Relaxed crystal structures

Ni32C (Pm-3m), no spin, relaxed in r2SCAN:
{"group": "Pm-3m", "cell": {"a": 6.979}, "sites": [["C", "1a", 0, 0, 0], ["Ni", "6e", 0.2624, 0, 0], ["Ni", "8g", 0.2535, 0.2535, 0.2535], ["Ni", "12h", 0.2531, 0.5, 0], ["Ni", "6f", 0.2506, 0.5, 0.5]]}

Ni2Be (I4/mmm), relaxed in r2SCAN:
{"group": "I4/mmm", "cell": {"a": 2.501, "c": 8.871}, "sites": [["Ni", "4e", 0, 0, 0.3476], ["Be", "2a", 0, 0, 0]]}

Ni2Be (I4/mmm), relaxed in PBEsol:
{"group": "I4/mmm", "cell": {"a": 2.496, "c": 8.845}, "sites": [["Ni", "4e", 0, 0, 0.3475], ["Be", "2a", 0, 0, 0]]}

Ni24Cu12C (R-3), no spin, relaxed in r2SCAN:
{"group": "R-3", "cell": {"a": 8.607, "c": 18.357}, "sites": [["C", "3a", 0, 0, 0], ["Ni", "18f", 0.1741, -0.001, 0.0572], ["Ni", "18f", 0.6608, 0.0008, 0.0551], ["Ni", "18f", 0.1685, 0.5006, 0.0546], ["Ni", "18f", 0.5003, 0.1676, 0.0539], ["Cu", "6c", 0, 0, 0.1687], ["Cu", "3b", 0, 0, 0.5], ["Cu", "9d", 0.5, 0, 0.5], ["Cu", "18f", 0.4962, -0.0009, 0.1661]]}

Ni2Cu (I4/mmm), relaxed in r2SCAN:
{"group": "I4/mmm", "cell": {"a": 2.479, "c": 10.564}, "sites": [["Ni", "4e", 0, 0, 0.3289], ["Cu", "2a", 0, 0, 0]]}
